Relaxed point defects in CuErO2 (R-3m)

Each is one defect in a periodic cell, named by the atoms that it adds and removes. Nearby atoms may have rearranged, and its site needn't be the most stable one. Unless it was free, the lattice is the bulk crystal's, which may come from another functional.

O in place of one Er atom (Cu16Er15O33, charge -4, atomic moments summing to 1 μB), loosely relaxed in r2SCAN:
64
Lattice="6.943 -4.0086 -5.6682 0 8.0171 -5.6682 6.943 4.0086 5.6682" pbc="T T T"
O 6.989 3.999 -9.644
Er 8.654 2.981 -8.496
Er 10.374 5.985 -8.52
O 5.223 4.913 -7.661
O 6.842 2.053 -7.572
O 8.62 5.008 -7.494
Cu 5.023 4.964 -5.871
Cu 6.734 1.819 -5.772
Cu 3.698 1.951 -5.716
Cu 8.759 5.212 -5.677
Cu 7.174 7.934 -5.66
Cu 5.137 -0.899 -5.634
Cu 1.695 5.069 -5.598
Cu 10.142 7.978 -5.644
O 4.818 5.095 -4.12
O 8.681 -1.099 -3.985
O 6.853 1.599 -4.007
O 12.193 4.902 -3.984
O 3.334 8.049 -3.961
O 10.493 1.913 -3.927
O 3.696 2.031 -3.883
O 8.881 5.25 -3.888
O 7.038 7.994 -3.852
O 5.148 -1.018 -3.822
O 1.678 4.998 -3.787
O 10.279 8.002 -3.827
Er 5.202 6.947 -3.128
Er 12.089 6.969 -3.113
Er 8.629 1.016 -2.991
Er 10.326 3.974 -2.953
Er 6.921 -2.014 -2.935
Er 3.559 3.982 -2.815
Er 13.846 3.982 -2.79
Er 6.946 9.974 -2.837
Er 10.354 9.993 -2.838
Er 5.233 1.038 -2.692
Er 12.112 0.984 -2.646
Er 8.585 6.796 -2.39
O 1.714 2.866 -1.978
O 3.325 0.014 -1.945
O 8.935 2.78 -1.857
O 10.64 5.923 -1.881
O 3.475 6.057 -1.869
O 5.154 8.959 -1.933
O 7.027 -0.096 -1.808
O 10.303 -0.073 -1.803
O 12.099 3.043 -1.773
O 6.611 6.204 -1.801
O 8.645 9.017 -1.743
O 4.962 2.881 -1.64
Cu 0.214 0.026 -0.123
Cu 3.229 0.034 -0.123
Cu 8.794 2.718 -0.083
Cu 1.742 2.791 -0.147
Cu 3.656 6.001 -0.066
Cu 5.201 8.816 -0.124
O 8.645 5.927 0
Cu 6.655 6.105 -0.005
Cu 5.054 2.989 0.121
O 8.635 2.899 1.717
O 6.68 6.036 1.839
O 5.187 3.029 1.918
Er 8.673 5.087 2.247
O 7.049 4.023 3.735

O in place of one Cu atom (Cu15Er16O33, charge -1), loosely relaxed in r2SCAN:
64
Lattice="6.943 -4.0086 -5.6682 0 8.0171 -5.6682 6.943 4.0086 5.6682" pbc="T T T"
O 6.051 4.519 -10.229
O 7.202 3.86 -9.563
Er 3.489 6.002 -8.511
Er 8.738 2.971 -8.336
O 5.265 4.979 -7.555
O 6.898 1.997 -7.488
O 8.664 5.049 -7.488
Cu 5.124 -0.858 -5.665
Cu 3.593 1.981 -5.706
Cu 6.834 1.978 -5.674
Cu 5.263 4.977 -5.74
Cu 8.65 5.115 -5.674
Cu 7.025 7.928 -5.704
Cu 1.749 5.029 -5.645
Cu 3.465 7.991 -5.647
O 8.723 -1.003 -3.922
O 3.524 1.982 -3.884
O 6.92 1.99 -3.855
O 5.244 4.988 -3.924
O 8.681 5.036 -3.855
O 12.172 4.976 -3.918
O 6.988 7.99 -3.882
O 10.295 8.016 -3.852
O 5.152 -0.898 -3.848
O 10.459 1.977 -3.844
O 1.752 5.044 -3.829
O 3.447 7.982 -3.832
Er 6.934 -2.043 -3.041
Er 12.176 7.047 -3.039
Er 8.692 0.984 -2.875
Er 3.497 3.988 -2.918
Er 6.96 3.999 -2.858
Er 10.436 4.002 -2.875
Er 5.237 7.004 -2.922
Er 0.014 4.012 -2.836
Er 3.473 10.006 -2.839
Er 5.211 0.998 -2.744
Er 12.218 0.965 -2.712
Er 8.683 7.015 -2.748
O 6.98 -0.073 -1.86
O 1.78 3.007 -1.869
O 8.698 2.995 -1.859
O 10.497 6.018 -1.863
O 5.226 8.982 -1.867
O 3.45 -0.011 -1.789
O 10.394 -0.022 -1.812
O 12.158 3.036 -1.808
O 5.215 3.052 -1.807
O 3.552 5.967 -1.804
O 6.906 5.986 -1.809
O 8.675 9.044 -1.788
Cu 1.855 3.065 -0.062
Cu 5.213 8.891 -0.058
Cu 10.251 0.001 -0.001
Cu 8.761 2.96 -0.046
Cu 5.151 3.078 0.009
Cu 3.582 5.951 0.016
Cu 6.851 6.036 0.006
O 5.177 3.011 1.817
O 8.733 2.974 1.765
O 6.923 6.039 1.814
Er 6.96 2.049 2.825
Er 8.655 4.976 2.818
O 7.004 3.982 3.747

O in place of one Cu atom (Cu15Er16O33, charge -3), loosely relaxed in r2SCAN:
64
Lattice="6.943 -4.0086 -5.6682 0 8.0171 -5.6682 6.943 4.0086 5.6682" pbc="T T T"
O 6.944 4.079 -9.339
Er 5.233 3.083 -8.465
Er 8.655 3.083 -8.464
Er 6.943 6.027 -8.453
O 6.944 1.896 -7.609
O 5.13 5.131 -7.501
O 8.76 5.133 -7.5
Cu 5.416 -0.8 -5.755
Cu 8.469 -0.801 -5.755
Cu 6.941 1.808 -5.782
Cu 2.129 5.038 -5.665
Cu 11.762 5.035 -5.664
Cu 4.888 5.112 -5.675
Cu 9.001 5.114 -5.675
Cu 3.52 7.846 -5.747
Cu 10.367 7.847 -5.749
Cu 3.437 2.181 -5.57
Cu 10.451 2.183 -5.571
O 5.31 -0.9 -3.928
O 8.574 -0.9 -3.928
O 6.941 1.995 -3.947
O 8.734 5.044 -3.851
O 3.439 7.996 -3.943
O 10.448 7.993 -3.946
O 3.482 2.085 -3.757
O 10.4 2.086 -3.759
O 5.15 5.043 -3.85
O 2.004 5.152 -3.816
O 11.886 5.152 -3.815
O 6.944 8.195 -3.685
Er 6.944 4.052 -2.978
Er 5.185 7.078 -2.857
Er 8.702 7.077 -2.856
Er 5.217 1.045 -2.815
Er 8.668 1.047 -2.817
Er 3.458 4.061 -2.652
Er 10.427 4.062 -2.653
Er 6.945 9.974 -2.084
O 3.492 -0.014 -1.888
O 10.391 -0.013 -1.891
O 1.629 3.095 -1.898
O 12.256 3.098 -1.898
O 6.942 6.002 -1.916
O 4.924 9.03 -1.855
O 8.966 9.03 -1.855
O 5.315 3.042 -1.782
O 8.573 3.04 -1.782
O 6.945 0.092 -1.697
O 3.522 6.115 -1.71
O 10.367 6.115 -1.71
Cu 6.941 5.902 -0.1
Cu 5.43 3.031 0.05
Cu 8.458 3.031 0.05
O 6.946 8.892 -0.015
Cu 6.946 0.23 0.144
O 6.942 5.981 1.716
O 5.284 3.046 1.86
O 8.599 3.046 1.861
Er 6.945 8.191 2.143
Er 3.472 2.06 2.594
Er 10.415 2.06 2.593
Er 5.288 5.025 2.909
Er 8.595 5.024 2.909
O 6.943 4.097 3.954

O in place of one Cu atom (Cu15Er16O33, charge -2, atomic moments summing to 1 μB), loosely relaxed in r2SCAN:
64
Lattice="6.943 -4.0086 -5.6682 0 8.0171 -5.6682 6.943 4.0086 5.6682" pbc="T T T"
O 6.944 4.072 -9.338
Er 5.236 3.078 -8.475
Er 8.651 3.079 -8.471
Er 6.944 6.026 -8.475
O 6.942 1.904 -7.582
O 5.122 5.128 -7.496
O 8.769 5.131 -7.493
Cu 5.415 -0.806 -5.753
Cu 8.474 -0.81 -5.755
Cu 6.941 1.839 -5.755
Cu 1.995 5.037 -5.668
Cu 11.9 5.033 -5.668
Cu 4.995 5.112 -5.678
Cu 8.89 5.116 -5.677
Cu 3.521 7.922 -5.734
Cu 10.36 7.924 -5.739
Cu 3.464 2.153 -5.578
Cu 10.423 2.155 -5.579
O 5.294 -0.911 -3.93
O 8.591 -0.912 -3.931
O 6.94 2.006 -3.926
O 5.146 5.035 -3.859
O 8.737 5.035 -3.859
O 3.441 8.006 -3.93
O 10.445 8.003 -3.934
O 3.48 2.09 -3.764
O 10.401 2.091 -3.765
O 1.979 5.126 -3.826
O 11.909 5.124 -3.828
O 6.943 8.167 -3.73
Er 6.943 4.045 -2.949
Er 5.19 7.074 -2.862
Er 8.697 7.073 -2.861
Er 5.215 1.041 -2.819
Er 8.669 1.042 -2.823
Er 3.466 4.057 -2.646
Er 10.421 4.058 -2.648
Er 6.945 10.031 -2.259
O 3.485 -0.01 -1.878
O 10.398 -0.008 -1.882
O 1.61 3.104 -1.903
O 12.277 3.108 -1.902
O 6.942 6.009 -1.909
O 5.304 3.039 -1.772
O 8.585 3.037 -1.774
O 4.963 9.034 -1.844
O 8.929 9.034 -1.845
O 6.945 0.073 -1.729
O 3.515 6.113 -1.719
O 10.374 6.111 -1.719
Cu 6.943 5.897 -0.094
O 6.946 8.959 0
Cu 6.946 0.181 0.104
Cu 5.431 3.024 0.058
Cu 8.458 3.023 0.056
O 6.943 5.983 1.719
O 5.321 3.021 1.877
O 8.562 3.02 1.875
Er 6.944 8.154 2.29
Er 3.475 2.065 2.611
Er 10.412 2.064 2.608
Er 5.286 5.03 2.905
Er 8.599 5.027 2.905
O 6.943 4.11 3.936

Er in place of one O atom (Cu16Er17O31, charge +1), loosely relaxed in r2SCAN:
64
Lattice="6.943 -4.0086 -5.6682 0 8.0171 -5.6682 6.943 4.0086 5.6682" pbc="T T T"
Er 5.153 2.915 -8.368
Er 3.48 6.001 -8.449
Er 10.457 6.003 -8.437
Er 6.962 0.038 -8.282
O 7.04 2.202 -7.579
O 5.256 4.966 -7.488
O 8.665 4.969 -7.491
Cu 5.256 -0.176 -5.726
Cu 6.478 1.853 -5.703
Cu 10.432 2.105 -5.675
Cu 5.258 4.916 -5.659
Cu 8.729 5.079 -5.663
Cu 9.592 7.483 -5.732
Cu 3.95 1.804 -5.645
Cu 1.673 5.108 -5.629
Cu 8.689 -1.033 -5.548
Cu 12.203 4.937 -5.526
Cu 0.502 7.729 -5.358
O 5.223 -1.47 -4.139
O 10.545 8.067 -4.109
O 10.362 2.091 -3.856
O 3.568 8.071 -3.865
O 6.935 8.109 -3.876
O 3.35 2.046 -3.796
O 7.072 2.073 -3.833
O 1.722 4.941 -3.806
O 5.233 5.007 -3.842
O 8.739 4.97 -3.846
O 8.74 -0.966 -3.734
O 12.147 4.899 -3.69
Er 5.212 1.054 -3.074
Er 1.838 6.973 -2.885
Er 8.676 7.023 -2.911
Er 6.971 -1.97 -2.789
Er 8.681 1.058 -2.798
Er 3.484 3.983 -2.805
Er 6.973 4 -2.807
Er 5.252 7.025 -2.827
Er 1.746 1.04 -2.716
Er 6.932 10.053 -2.666
Er 10.429 4.01 -2.592
O 6.874 -0.02 -1.856
O 5.235 2.934 -1.853
O 3.568 -0.024 -1.847
O 3.515 6.038 -1.819
O 7.006 6.063 -1.821
O 10.306 6.139 -1.83
O 8.711 8.993 -1.789
O 10.56 0.06 -1.678
O 12.103 2.591 -1.661
O 1.761 3.021 -1.686
O 8.673 3.001 -1.679
O 5.216 8.997 -1.688
Er 12.014 0.981 -0.128
Cu 3.411 -0.01 -0.017
Cu 7.028 0.006 -0.027
Cu 5.245 2.862 -0.035
Cu 7.006 6.117 0
Cu 8.655 3.009 0.133
O 5.236 2.907 1.79
O 7.032 6.105 1.824
O 8.635 3.034 1.951
Er 5.243 5.027 2.402
O 6.712 4.1 4.026

Er in place of one O atom (Cu16Er17O31, charge +3), relaxed in r2SCAN:
64
Lattice="6.943 -4.0086 -5.6682 0 8.0171 -5.6682 6.943 4.0086 5.6682" pbc="T T T"
Er 6.985 -0.024 -8.432
Er 3.467 6.013 -8.441
O 6.955 2.055 -7.48
O 5.277 4.964 -7.547
O 8.642 4.974 -7.487
Cu 5.267 -0.067 -5.709
Cu 3.567 1.913 -5.652
Cu 6.851 1.942 -5.66
Cu 5.272 4.956 -5.709
Cu 8.695 5.119 -5.668
Cu 9.625 7.506 -5.71
Cu 7.067 7.982 -5.652
Cu 1.701 5.128 -5.629
Cu 3.349 7.977 -5.628
Cu 0.419 7.795 -5.281
O 5.204 -1.196 -4.101
O 10.585 8.114 -4.107
O 10.358 2.033 -3.869
O 5.236 4.984 -3.885
O 8.725 4.992 -3.854
O 8.762 -0.966 -3.757
O 3.432 1.939 -3.835
O 6.978 1.968 -3.847
O 12.156 4.915 -3.758
O 1.731 4.972 -3.814
O 3.503 8.034 -3.814
O 6.971 8.082 -3.837
Er 5.201 1 -2.85
Er 8.671 7.014 -2.858
Er 6.992 -1.963 -2.821
Er 8.701 1.019 -2.76
Er 3.497 3.972 -2.846
Er 6.957 3.999 -2.821
Er 10.405 3.974 -2.758
Er 12.135 6.943 -2.817
Er 1.833 6.955 -2.792
Er 5.248 7.002 -2.849
Er 3.514 9.995 -2.766
Er 1.717 0.998 -2.678
Er 6.933 10.035 -2.668
O 3.516 -0.032 -1.779
O 6.916 -0.042 -1.807
O 5.232 2.946 -1.831
O 3.524 5.979 -1.825
O 7.005 6.022 -1.833
O 10.429 6.051 -1.808
O 8.727 8.989 -1.781
O 10.583 0.119 -1.662
O 12.127 2.797 -1.66
O 1.773 3.013 -1.731
O 8.673 3.002 -1.726
O 5.215 8.973 -1.731
Er 11.986 1.094 -0.139
Cu 5.253 2.931 -0.013
Cu 3.477 6.009 -0.016
Cu 7.014 6.019 -0.014
Cu 1.809 2.99 0.088
Cu 8.618 3.018 0.098
Cu 5.24 8.949 0.087
O 5.24 2.91 1.808
O 7.036 6.032 1.808
O 8.626 3.03 1.93
Er 5.233 4.991 2.419
O 6.686 4.156 4.063

Er in place of one O atom (Cu16Er17O31, charge +5), loosely relaxed in r2SCAN:
64
Lattice="6.943 -4.0086 -5.6682 0 8.0171 -5.6682 6.943 4.0086 5.6682" pbc="T T T"
Er 6.96 -0.007 -8.458
Er 3.471 6.01 -8.493
Er 10.431 5.997 -8.461
O 6.94 2.079 -7.491
O 5.266 4.97 -7.537
O 8.614 4.974 -7.495
Cu 0.967 7.458 -5.917
Cu 5.326 -0.082 -5.693
Cu 6.844 1.954 -5.667
Cu 5.267 4.971 -5.7
Cu 8.682 5.117 -5.672
Cu 9.672 7.452 -5.697
Cu 8.674 -0.953 -5.585
Cu 3.541 1.85 -5.616
Cu 12.099 4.974 -5.581
Cu 1.75 5.151 -5.633
Cu 3.354 7.932 -5.632
Cu 7.107 8.039 -5.619
O 5.281 -1.283 -4.12
O 10.682 8.081 -4.117
O 6.967 1.976 -3.859
O 10.369 2.029 -3.862
O 5.221 4.996 -3.883
O 8.716 4.997 -3.862
O 8.687 -0.975 -3.755
O 3.439 1.951 -3.812
O 1.724 5.035 -3.824
O 12.127 4.982 -3.752
O 3.44 8.009 -3.824
O 6.966 8.07 -3.815
Er 5.208 1.046 -2.833
Er 8.7 1.047 -2.776
Er 3.5 3.976 -2.841
Er 6.955 4.001 -2.825
Er 10.384 3.963 -2.768
Er 5.247 6.999 -2.845
Er 8.638 6.986 -2.841
Er 1.748 1.041 -2.733
Er 1.886 6.924 -2.652
Er 6.91 9.986 -2.727
Er 6.963 -1.843 -2.642
Er 12.016 6.908 -2.644
O 3.533 -0.047 -1.78
O 6.922 0.056 -1.756
O 5.222 2.966 -1.826
O 3.539 5.97 -1.792
O 6.983 6.019 -1.826
O 10.351 6 -1.753
O 8.746 8.983 -1.781
O 10.572 0.129 -1.665
O 12.115 2.796 -1.661
O 1.747 3.046 -1.74
O 8.666 3.007 -1.724
O 5.174 8.98 -1.736
Er 11.957 1.108 -0.175
Cu 5.249 2.954 -0.011
Cu 3.484 6.014 0.007
Cu 6.997 6 -0.01
Cu 8.61 3.037 0.101
O 5.23 2.92 1.812
O 7.024 6.033 1.814
O 8.608 3.041 1.938
Er 5.215 5 2.413
O 6.667 4.166 4.202

Er in place of one O atom (Cu16Er17O31, charge -1), loosely relaxed in r2SCAN:
64
Lattice="6.943 -4.0086 -5.6682 0 8.0171 -5.6682 6.943 4.0086 5.6682" pbc="T T T"
Er 3.506 5.989 -8.463
Er 6.982 6.096 -8.354
Er 6.943 0.013 -8.298
Er 5.151 2.921 -8.346
Er 10.4 6.002 -8.297
O 7.051 2.15 -7.582
O 8.597 4.84 -7.586
O 5.261 4.975 -7.459
Cu 9.67 7.585 -5.752
Cu 5.21 -0.144 -5.746
Cu 3.936 1.845 -5.693
Cu 6.468 1.877 -5.69
Cu 8.554 5.484 -5.696
Cu 7.317 7.701 -5.697
Cu 10.38 2.022 -5.641
Cu 5.316 4.93 -5.636
Cu 8.723 -1.034 -5.506
Cu 12.186 4.966 -5.506
Cu 0.618 7.671 -5.449
O 5.268 -1.398 -4.126
O 10.78 8.146 -4.12
O 7.084 2.049 -3.817
O 3.306 2.054 -3.822
O 10.315 2.057 -3.821
O 1.721 4.88 -3.838
O 8.71 4.863 -3.822
O 5.215 4.998 -3.822
O 3.576 8.088 -3.84
O 6.817 8.131 -3.825
O 8.759 -0.941 -3.68
O 12.134 4.904 -3.68
Er 5.202 1.048 -3.101
Er 8.64 6.998 -3.109
Er 1.838 6.953 -2.921
Er 3.471 3.965 -2.792
Er 6.975 3.991 -2.813
Er 5.244 7.03 -2.799
Er 1.728 1.023 -2.711
Er 6.918 10.01 -2.705
Er 8.642 1.02 -2.64
Er 10.377 4.024 -2.64
O 6.721 0.041 -1.9
O 10.264 6.173 -1.897
O 3.54 -0.023 -1.838
O 5.206 2.926 -1.845
O 3.485 6.004 -1.793
O 7.016 6.058 -1.847
O 8.731 8.963 -1.837
O 10.749 0.15 -1.687
O 12.178 2.637 -1.685
O 1.745 3.009 -1.656
O 5.208 9.001 -1.656
O 8.659 3.014 -1.648
Er 12.133 1.009 -0.115
Cu 3.376 0.024 0.001
Cu 5.158 2.879 -0.023
Cu 7.021 6.12 -0.024
Cu 8.614 9.08 0.003
Cu 8.669 2.999 0.153
O 5.183 2.884 1.804
O 7.033 6.09 1.804
O 8.646 3.02 1.96
Er 5.209 5.007 2.405
O 6.762 4.109 3.987

Er in place of one O atom (Cu16Er17O31, charge -3), loosely relaxed in r2SCAN:
64
Lattice="6.943 -4.0086 -5.6682 0 8.0171 -5.6682 6.943 4.0086 5.6682" pbc="T T T"
Er 5.193 2.94 -8.397
Er 6.985 6.054 -8.407
Er 6.994 0.016 -8.334
Er 3.474 6.011 -8.324
Er 10.425 5.962 -8.334
O 7.074 2.158 -7.619
O 8.604 4.82 -7.627
O 5.279 4.966 -7.452
Cu 5.225 -0.108 -5.783
Cu 9.653 7.551 -5.781
Cu 3.939 1.876 -5.699
Cu 6.472 1.896 -5.715
Cu 10.389 2.01 -5.662
Cu 8.549 5.459 -5.727
Cu 1.711 5.634 -5.696
Cu 2.904 7.726 -5.685
Cu 7.296 7.672 -5.699
Cu 5.32 4.921 -5.633
Cu 8.698 -1.029 -5.493
Cu 12.196 5.013 -5.485
Cu 0.464 7.736 -5.364
O 5.202 -1.34 -4.103
O 10.704 8.182 -4.095
O 3.298 2.036 -3.822
O 10.328 2.048 -3.84
O 7.123 2.056 -3.834
O 1.737 4.804 -3.829
O 8.718 4.826 -3.845
O 5.236 4.989 -3.82
O 3.649 8.115 -3.823
O 6.826 8.143 -3.825
O 8.776 -0.947 -3.681
O 12.15 4.892 -3.674
Er 5.202 1.016 -3.122
Er 1.862 6.936 -3.057
Er 8.668 7.008 -3.127
Er 3.469 3.953 -2.812
Er 6.992 3.98 -2.804
Er 5.253 7.038 -2.811
Er 10.389 4.014 -2.653
Er 1.76 0.985 -2.594
Er 8.659 1.01 -2.645
Er 6.964 10 -2.595
O 3.66 0.041 -1.883
O 6.761 0.022 -1.928
O 10.299 6.144 -1.929
O 8.735 8.829 -1.886
O 5.233 2.918 -1.84
O 3.497 5.997 -1.814
O 7.035 6.035 -1.837
O 10.697 0.158 -1.698
O 12.142 2.681 -1.697
O 1.76 3.009 -1.633
O 8.678 3.005 -1.618
O 5.217 8.993 -1.626
Er 12.028 1.068 -0.046
Cu 5.247 2.888 -0.013
Cu 7.062 6.029 -0.011
Cu 8.659 3.012 0.192
O 5.232 2.876 1.815
O 7.065 6.052 1.818
O 8.632 3.028 2.01
Er 5.238 4.99 2.448
O 6.665 4.165 3.995

Er in place of one O atom (Cu16Er17O31, charge +2, atomic moments summing to 0.8 μB), loosely relaxed in r2SCAN:
64
Lattice="6.943 -4.0086 -5.6682 0 8.0171 -5.6682 6.943 4.0086 5.6682" pbc="T T T"
Er 3.481 6.004 -8.437
Er 10.455 5.995 -8.432
Er 6.969 -0.002 -8.342
O 6.984 2.131 -7.526
O 5.274 4.943 -7.527
O 8.653 4.973 -7.483
Cu 5.271 -0.065 -5.717
Cu 3.716 1.898 -5.656
Cu 6.715 1.939 -5.672
Cu 10.418 2.059 -5.669
Cu 5.276 4.91 -5.693
Cu 8.718 5.113 -5.658
Cu 9.607 7.538 -5.715
Cu 3.366 8.017 -5.665
Cu 8.725 -1.045 -5.565
Cu 12.169 4.908 -5.564
Cu 1.695 5.109 -5.616
Cu 0.463 7.795 -5.291
O 5.214 -1.353 -4.134
O 10.557 8.092 -4.096
O 10.356 2.059 -3.853
O 5.237 4.981 -3.869
O 6.961 8.092 -3.859
O 3.385 2 -3.819
O 7.037 2.034 -3.832
O 1.724 4.954 -3.796
O 8.735 4.98 -3.84
O 3.516 8.053 -3.844
O 8.751 -0.973 -3.747
O 12.151 4.883 -3.734
Er 5.21 1.015 -3.002
Er 5.242 7.007 -2.863
Er 8.678 7.016 -2.876
Er 6.978 -1.968 -2.804
Er 8.69 1.031 -2.776
Er 3.492 3.976 -2.815
Er 6.966 4.001 -2.796
Er 12.125 6.927 -2.814
Er 1.837 6.957 -2.814
Er 1.723 1.014 -2.704
Er 10.418 3.984 -2.667
Er 6.93 10.046 -2.656
O 3.545 -0.02 -1.822
O 6.887 -0.03 -1.838
O 5.234 2.918 -1.848
O 3.526 6.007 -1.813
O 6.997 6.054 -1.828
O 10.398 6.101 -1.835
O 8.72 8.987 -1.775
O 10.573 0.09 -1.674
O 12.124 2.684 -1.66
O 1.769 3.006 -1.707
O 8.674 2.993 -1.693
O 5.209 8.971 -1.72
Er 12.007 1.061 -0.132
Cu 7.051 -0.002 -0.012
Cu 5.252 2.863 -0.029
Cu 6.994 6.11 -0.008
Cu 8.632 2.992 0.125
O 5.237 2.897 1.797
O 7.03 6.076 1.815
O 8.633 3.02 1.949
Er 5.24 5.002 2.407
O 6.698 4.13 4.031

Er in place of one O atom (Cu16Er17O31, charge +4, atomic moments summing to 0.7 μB), loosely relaxed in r2SCAN:
64
Lattice="6.943 -4.0086 -5.6682 0 8.0171 -5.6682 6.943 4.0086 5.6682" pbc="T T T"
Er 3.467 6.011 -8.464
Er 6.977 -0.019 -8.43
Er 10.448 5.988 -8.431
O 6.949 2.069 -7.482
O 5.273 4.964 -7.543
O 8.626 4.97 -7.486
Cu 5.275 -0.073 -5.7
Cu 6.836 1.956 -5.661
Cu 5.268 4.959 -5.705
Cu 8.678 5.123 -5.665
Cu 9.643 7.493 -5.7
Cu 3.554 1.895 -5.636
Cu 1.702 5.177 -5.62
Cu 0.711 7.665 -5.617
Cu 3.323 7.963 -5.622
Cu 7.081 8.005 -5.638
O 5.243 -1.237 -4.11
O 10.637 8.098 -4.111
O 10.358 2.034 -3.876
O 5.224 4.989 -3.884
O 8.716 4.998 -3.853
O 8.736 -0.977 -3.756
O 3.438 1.946 -3.826
O 6.968 1.973 -3.849
O 12.15 4.937 -3.755
O 1.725 4.991 -3.808
O 3.485 8.03 -3.81
O 6.97 8.076 -3.829
Er 5.203 1.021 -2.839
Er 8.701 1.033 -2.776
Er 3.497 3.973 -2.841
Er 6.95 4.002 -2.818
Er 10.392 3.967 -2.769
Er 5.249 6.999 -2.848
Er 8.655 7.005 -2.846
Er 6.981 -1.902 -2.734
Er 1.739 1.012 -2.714
Er 1.851 6.945 -2.744
Er 12.075 6.918 -2.733
Er 6.932 10.009 -2.698
O 3.522 -0.039 -1.774
O 6.92 -0.001 -1.785
O 5.223 2.954 -1.82
O 3.519 5.982 -1.82
O 6.994 6.023 -1.825
O 10.395 6.028 -1.783
O 8.735 8.991 -1.772
O 10.582 0.127 -1.66
O 12.119 2.792 -1.656
O 1.766 3.013 -1.733
O 8.667 3.004 -1.73
O 5.209 8.973 -1.733
Er 11.993 1.091 -0.167
Cu 5.241 2.942 -0.004
Cu 3.468 6.02 -0.015
Cu 6.999 6.019 -0.008
Cu 1.79 2.968 0.087
Cu 8.614 3.023 0.094
Cu 5.241 8.949 0.086
O 5.232 2.915 1.818
O 7.028 6.035 1.814
O 8.623 3.031 1.926
Er 5.218 5.001 2.416
O 6.685 4.159 4.1

Er in place of one O atom (Cu16Er17O31, charge -2, atomic moments summing to 0.8 μB), relaxed in r2SCAN:
64
Lattice="6.943 -4.0086 -5.6682 0 8.0171 -5.6682 6.943 4.0086 5.6682" pbc="T T T"
Er 5.17 2.933 -8.367
Er 3.494 5.997 -8.427
Er 6.98 6.076 -8.37
Er 6.973 0.017 -8.331
Er 10.412 5.975 -8.331
O 7.06 2.152 -7.599
O 8.6 4.832 -7.604
O 5.263 4.972 -7.454
Cu 5.213 -0.123 -5.777
Cu 9.657 7.568 -5.781
Cu 3.942 1.863 -5.687
Cu 6.477 1.878 -5.701
Cu 1.752 5.451 -5.671
Cu 8.56 5.472 -5.707
Cu 7.303 7.685 -5.689
Cu 3.089 7.781 -5.672
Cu 10.385 2.02 -5.647
Cu 5.314 4.928 -5.633
Cu 8.691 -1.024 -5.494
Cu 12.173 4.997 -5.498
Cu 0.569 7.686 -5.421
O 5.245 -1.37 -4.12
O 10.745 8.158 -4.117
O 3.301 2.043 -3.812
O 7.097 2.047 -3.826
O 10.318 2.056 -3.826
O 1.742 4.85 -3.833
O 8.717 4.852 -3.831
O 5.225 4.992 -3.82
O 3.611 8.087 -3.834
O 6.824 8.14 -3.815
O 8.76 -0.943 -3.676
O 12.139 4.903 -3.679
Er 5.199 1.026 -3.106
Er 8.658 7.011 -3.112
Er 1.848 6.946 -2.983
Er 3.472 3.959 -2.795
Er 6.984 3.985 -2.812
Er 5.248 7.031 -2.804
Er 1.743 1.005 -2.647
Er 8.651 1.016 -2.638
Er 10.385 4.021 -2.641
Er 6.942 10.008 -2.641
O 3.594 -0.013 -1.862
O 6.738 0.033 -1.906
O 10.282 6.163 -1.907
O 8.749 8.914 -1.862
O 5.223 2.918 -1.841
O 3.492 6.001 -1.797
O 7.029 6.047 -1.843
O 10.721 0.154 -1.698
O 12.162 2.659 -1.694
O 1.747 3.013 -1.64
O 8.668 3.01 -1.635
O 5.207 8.998 -1.643
Er 12.089 1.033 -0.089
Cu 5.213 2.89 -0.017
Cu 7.037 6.063 -0.02
Cu 8.656 3.008 0.169
O 5.209 2.877 1.809
O 7.052 6.071 1.808
O 8.629 3.03 1.98
Er 5.224 4.998 2.423
O 6.703 4.144 3.985

Er in place of one O atom (Cu16Er17O31, charge -4, atomic moments summing to 0.8 μB), relaxed in r2SCAN:
64
Lattice="6.943 -4.0086 -5.6682 0 8.0171 -5.6682 6.943 4.0086 5.6682" pbc="T T T"
Er 3.496 5.997 -8.414
Er 6.991 0.015 -8.328
Er 10.422 5.96 -8.327
O 7.076 2.171 -7.613
O 8.591 4.807 -7.614
O 5.294 4.953 -7.469
Cu 5.204 -0.125 -5.787
Cu 9.655 7.57 -5.788
Cu 3.901 1.849 -5.692
Cu 6.421 1.917 -5.733
Cu 10.355 2.036 -5.653
Cu 1.514 5.49 -5.672
Cu 8.496 5.492 -5.731
Cu 7.298 7.715 -5.691
Cu 2.927 7.976 -5.667
Cu 5.34 4.921 -5.635
Cu 0.499 7.721 -5.404
O 5.219 -1.353 -4.119
O 10.715 8.178 -4.119
O 7.098 2.046 -3.86
O 8.716 4.85 -3.856
O 3.3 2.049 -3.794
O 10.306 2.062 -3.842
O 1.79 4.823 -3.815
O 5.217 4.998 -3.811
O 3.663 8.064 -3.807
O 6.819 8.138 -3.795
O 8.792 -0.931 -3.681
O 12.143 4.865 -3.679
Er 5.184 1.014 -3.129
Er 1.854 6.945 -3.058
Er 8.656 7.026 -3.13
Er 7.017 -1.926 -2.758
Er 6.984 3.982 -2.844
Er 12.12 6.904 -2.765
Er 8.658 0.991 -2.678
Er 3.438 3.936 -2.714
Er 10.412 4.024 -2.678
Er 5.252 7.073 -2.719
Er 1.722 1.011 -2.537
Er 6.923 10.025 -2.538
O 3.638 -0.021 -1.864
O 6.744 0.043 -1.926
O 10.279 6.157 -1.932
O 8.773 8.886 -1.865
O 5.252 2.904 -1.843
O 3.461 6.016 -1.793
O 7.056 6.024 -1.84
O 10.714 0.165 -1.704
O 12.152 2.657 -1.701
O 1.741 3.022 -1.557
O 8.664 3.01 -1.638
O 5.193 9 -1.557
Er 12.111 1.018 -0.108
Cu 5.266 2.863 -0.022
Cu 7.094 6.032 -0.02
Cu 1.428 1.986 0.245
Cu 8.644 3.019 0.178
Cu 5.935 9.793 0.244
O 5.193 2.862 1.796
O 7.061 6.089 1.798
O 8.638 3.028 1.997
Er 5.233 4.993 2.382
O 6.659 4.17 3.834
